Relaxed structures: Ibam SiSe2(010) on Fm-3m ZrO2(110)

3 cells of SiSe2(010) on 6 of ZrO2(110), with [100] along [1-1-2]; the film is strained by +3.6% and +0.3% in the plane and −2.8% along its normal. The learned potential PET-MAD placed the film on the substrate, for up to three pairs of terminations. DFT then relaxed up to 6 Å on each side of the interface, with the rest of the substrate held and the rest of the film rigid, and the same atoms of each slab alone.

The interface (132 O, 48 Se, 24 Si and 66 Zr atoms), relaxed in r2SCAN+rVV10:
270
Lattice="3.5926 5.0807 0 -14.3704 10.1614 0 0 0 51.2" pbc="T T F"
O -5.389 3.863 6.893
O -1.797 3.863 6.893
O 1.796 3.863 6.893
O -5.389 6.308 6.893
O -1.796 6.308 6.893
O 1.796 6.308 6.893
O -12.575 8.944 6.893
O -8.982 8.944 6.893
O -5.389 8.944 6.893
O -12.574 11.389 6.893
O -8.981 11.389 6.893
O -5.389 11.389 6.893
Zr -3.592 5.079 7.156
Zr 0.001 5.079 7.156
Zr 3.593 5.079 7.156
Zr -10.777 10.16 7.156
Zr -7.184 10.16 7.156
Zr -3.592 10.16 7.156
Zr -1.795 2.539 8.547
Zr -8.98 7.62 8.547
Zr -5.387 7.62 8.547
Zr -1.795 7.62 8.547
Zr -12.572 12.7 8.547
Zr -8.98 12.7 8.547
O 0.001 1.272 8.729
O -3.591 3.796 8.729
O 0.002 3.796 8.729
O -7.184 6.353 8.729
O -3.592 6.353 8.729
O 0.001 6.353 8.729
O -10.776 8.877 8.729
O -7.184 8.877 8.729
O -3.591 8.877 8.729
O -10.777 11.434 8.729
O -7.184 11.434 8.729
O -10.776 13.957 8.729
O -1.795 1.271 10.523
O -5.389 3.819 10.523
O -1.796 3.819 10.523
O 1.797 3.819 10.523
O -8.981 6.352 10.523
O -5.388 6.352 10.523
O -1.795 6.352 10.523
O -12.574 8.9 10.523
O -8.981 8.9 10.523
O -5.389 8.9 10.523
O -12.573 11.432 10.523
O -8.981 11.432 10.523
Zr 0 0 10.597
Zr -7.186 5.081 10.597
Zr -3.593 5.081 10.597
Zr 0 5.081 10.597
Zr -10.778 10.162 10.597
Zr -7.186 10.162 10.597
O 0 1.27 12.312
Zr -1.796 2.54 12.312
Zr 1.796 2.54 12.312
O -3.593 3.811 12.312
O 0 3.811 12.312
O -7.185 6.351 12.312
O -3.593 6.351 12.312
O 0 6.351 12.312
Zr -8.982 7.621 12.312
Zr -5.389 7.621 12.312
Zr -1.796 7.621 12.312
O -10.778 8.891 12.312
O -7.185 8.891 12.312
O -3.593 8.891 12.312
O -10.778 11.432 12.312
O -7.185 11.432 12.312
Zr -8.981 12.702 12.312
O -10.778 13.972 12.312
Zr 0 0 14.108
O -1.796 1.27 14.108
O -5.389 3.811 14.108
O -1.796 3.811 14.108
O 1.796 3.81 14.108
Zr -7.185 5.081 14.108
Zr -3.593 5.081 14.108
Zr 0 5.081 14.108
O -8.981 6.351 14.108
O -5.389 6.351 14.108
O -1.796 6.351 14.108
O -12.574 8.891 14.108
O -8.981 8.891 14.108
O -5.389 8.891 14.108
Zr -10.778 10.161 14.108
Zr -7.185 10.161 14.108
O -12.574 11.432 14.108
O -8.982 11.432 14.108
O 0 1.27 15.904
Zr -1.796 2.54 15.904
Zr 1.796 2.54 15.904
O -3.593 3.811 15.904
O 0 3.811 15.904
O -7.185 6.351 15.904
O -3.593 6.351 15.904
O 0 6.351 15.904
Zr -8.982 7.621 15.904
Zr -5.389 7.621 15.904
Zr -1.796 7.621 15.904
O -10.778 8.891 15.904
O -7.185 8.891 15.904
O -3.593 8.891 15.904
O -10.778 11.432 15.904
O -7.185 11.432 15.904
Zr -8.981 12.702 15.904
O -10.778 13.972 15.904
Zr 0 0 17.701
O -1.796 1.27 17.701
O -5.389 3.811 17.701
O -1.796 3.811 17.701
O 1.796 3.81 17.701
Zr -7.185 5.081 17.701
Zr -3.593 5.081 17.701
Zr 0 5.081 17.701
O -8.981 6.351 17.701
O -5.389 6.351 17.701
O -1.796 6.351 17.701
O -12.574 8.891 17.701
O -8.981 8.891 17.701
O -5.389 8.891 17.701
Zr -10.778 10.161 17.701
Zr -7.185 10.161 17.701
O -12.574 11.432 17.701
O -8.982 11.432 17.701
O 0 1.27 19.497
Zr -1.796 2.54 19.497
Zr 1.796 2.54 19.497
O -3.593 3.811 19.497
O 0 3.811 19.497
O -7.185 6.351 19.497
O -3.593 6.351 19.497
O 0 6.351 19.497
Zr -8.982 7.621 19.497
Zr -5.389 7.621 19.497
Zr -1.796 7.621 19.497
O -10.778 8.891 19.497
O -7.185 8.891 19.497
O -3.593 8.891 19.497
O -10.778 11.432 19.497
O -7.185 11.432 19.497
Zr -8.981 12.702 19.497
O -10.778 13.972 19.497
Zr -3.591 5.046 21.225
Zr -0.003 5.052 21.21
O -1.801 6.076 21.235
O 1.793 6.078 21.233
Zr -10.775 10.128 21.222
Zr -7.18 10.126 21.225
Zr -3.588 10.124 21.226
Zr -10.783 15.215 21.205
O -1.809 3.546 21.344
O 1.783 3.55 21.322
O -5.389 6.083 21.265
O -8.982 8.636 21.341
O -5.381 8.633 21.34
O -1.798 8.628 21.349
O -12.571 11.17 21.268
O -8.976 11.167 21.254
O -5.387 11.17 21.273
O -8.978 13.715 21.331
O -0.012 1.515 23.098
O -3.592 4.045 23.15
O 0 4.032 23.107
O -3.578 6.607 23.142
O -0.002 6.602 23.104
O -10.795 9.111 23.12
O -7.175 9.118 23.128
O -3.593 9.132 23.145
O -10.758 11.669 23.112
O -7.196 11.667 23.141
O -10.804 14.187 23.074
O -7.187 6.605 23.152
Zr -1.798 2.717 23.349
Zr 1.799 2.682 23.302
Zr -8.991 7.765 23.328
Zr -8.988 12.847 23.313
Zr -5.382 7.795 23.355
Zr -1.798 7.807 23.367
Zr -0.008 0.171 24.647
Zr -7.187 5.292 24.735
Zr -3.594 5.288 24.732
Zr 0.002 5.277 24.669
Zr -10.758 10.344 24.702
Zr -7.192 10.335 24.724
O 1.806 3.954 24.927
O -12.658 9.024 24.906
O -9 9.03 24.922
O -12.566 11.464 24.924
O -1.795 1.321 24.957
O -5.395 3.98 24.989
O -1.763 3.971 24.97
O -9.002 6.41 25.004
O -5.372 6.423 24.977
O -1.764 6.42 24.982
O -5.392 9.047 24.98
O -8.991 11.477 25.011
Se -11.492 9.256 27.515
Se 1.281 2.577 27.581
Se -3.262 5.788 27.739
Se -7.213 5.669 27.847
Se -7.633 9.732 27.933
Se -2.493 1.947 27.979
Si -12.279 11.011 28.807
Si -5.204 5.729 28.944
Si -7.419 7.69 28.939
Si -9.706 9.555 28.904
Si -0.47 2.247 28.997
Si -2.885 3.901 29.031
Se -10.364 11.428 30.021
Se 0.24 0.352 30.076
Se -9.376 7.63 30.101
Se -5.467 7.674 30.11
Se -4.856 3.855 30.188
Se -0.931 4.161 30.181
Se 1.905 3.077 32.469
Se -2.885 6.464 32.469
Se 1 6.893 32.473
Se -7.675 9.851 32.469
Se -3.79 10.28 32.473
Se -8.58 13.667 32.473
Si 1.452 4.984 33.644
Si -3.338 8.371 33.644
Si -8.128 11.758 33.644
Si -0.943 6.674 33.653
Si -5.733 10.061 33.653
Si -10.524 13.449 33.653
Se -0.49 4.768 34.825
Se 3.391 5.193 34.831
Se -5.28 8.155 34.825
Se -1.399 8.58 34.831
Se -10.07 11.542 34.825
Se -6.189 11.967 34.831
Se -2.286 2.23 37.154
Se 1.599 2.659 37.157
Se -7.076 5.617 37.154
Se -3.191 6.046 37.157
Se -11.866 9.004 37.154
Se -7.981 9.433 37.157
Si -0.344 2.44 38.337
Si -2.739 4.137 38.328
Si -5.135 5.827 38.337
Si -7.529 7.524 38.328
Si -9.925 9.215 38.337
Si -12.319 10.911 38.328
Se 0.109 0.534 39.509
Se -4.681 3.921 39.509
Se -0.8 4.346 39.515
Se -9.472 7.308 39.509
Se -5.591 7.733 39.515
Se -10.381 11.12 39.515
Se 1.909 3.087 41.856
Se -2.881 6.474 41.856
Se 0.994 6.87 41.871
Se -7.671 9.861 41.856
Se -3.797 10.257 41.871
Se -8.587 13.644 41.871
Si 1.446 4.972 43.056
Si -0.948 6.667 43.055
Si -3.344 8.359 43.056
Si -5.738 10.054 43.055
Si -8.134 11.746 43.056
Si -10.528 13.441 43.055
Se -0.483 4.787 44.256
Se 3.364 5.146 44.274
Se -5.273 8.174 44.256
Se -1.426 8.534 44.274
Se -10.063 11.561 44.256
Se -6.216 11.921 44.274

The strained slab of Ibam SiSe2(010) alone (48 Se and 24 Si atoms), relaxed in r2SCAN+rVV10:
72
Lattice="3.5926 5.0807 0 -14.3704 10.1614 0 0 0 30.24" pbc="T T F"
Se 1.56 2.596 6.837
Se -3.23 5.985 6.838
Se -8.023 9.37 6.836
Se -2.289 2.239 6.854
Se -7.078 5.624 6.855
Se -11.869 9.011 6.854
Si -0.36 2.424 8.054
Si -2.754 4.117 8.055
Si -5.149 5.811 8.055
Si -7.545 7.503 8.055
Si -9.941 9.197 8.055
Si -12.335 10.89 8.055
Se -0.813 4.322 9.24
Se -5.604 7.707 9.241
Se -10.395 11.094 9.24
Se 0.102 0.537 9.255
Se -4.686 3.925 9.254
Se -9.477 7.31 9.255
Se 1.892 3.063 11.6
Se -2.898 6.45 11.6
Se 0.987 6.879 11.603
Se -7.688 9.838 11.6
Se -3.803 10.266 11.603
Se -8.593 13.654 11.603
Si 1.439 4.97 12.774
Si -0.956 6.661 12.783
Si -3.351 8.357 12.774
Si -5.747 10.048 12.783
Si -8.141 11.744 12.774
Si -10.537 13.435 12.783
Se -0.503 4.754 13.955
Se 3.378 5.18 13.961
Se -5.293 8.141 13.955
Se -1.412 8.567 13.961
Se -10.083 11.528 13.955
Se -6.202 11.954 13.961
Se -2.299 2.216 16.284
Se 1.586 2.645 16.287
Se -7.089 5.604 16.284
Se -3.204 6.032 16.287
Se -11.88 8.991 16.284
Se -7.994 9.42 16.287
Si -0.358 2.427 17.467
Si -2.752 4.123 17.458
Si -5.148 5.814 17.467
Si -7.542 7.51 17.458
Si -9.938 9.201 17.467
Si -12.332 10.898 17.458
Se 0.095 0.52 18.639
Se -4.695 3.907 18.639
Se -0.814 4.333 18.645
Se -9.485 7.294 18.639
Se -5.604 7.72 18.645
Se -10.394 11.107 18.645
Se 1.896 3.073 20.986
Se -2.894 6.46 20.986
Se 0.98 6.856 21.001
Se -7.684 9.848 20.986
Se -3.81 10.243 21.001
Se -8.6 13.63 21.001
Si 1.433 4.959 22.186
Si -0.961 6.654 22.185
Si -3.357 8.346 22.186
Si -5.751 10.041 22.185
Si -8.147 11.733 22.186
Si -10.541 13.428 22.185
Se -0.496 4.774 23.386
Se 3.351 5.133 23.404
Se -5.286 8.161 23.386
Se -1.439 8.52 23.404
Se -10.077 11.548 23.386
Se -6.229 11.907 23.404
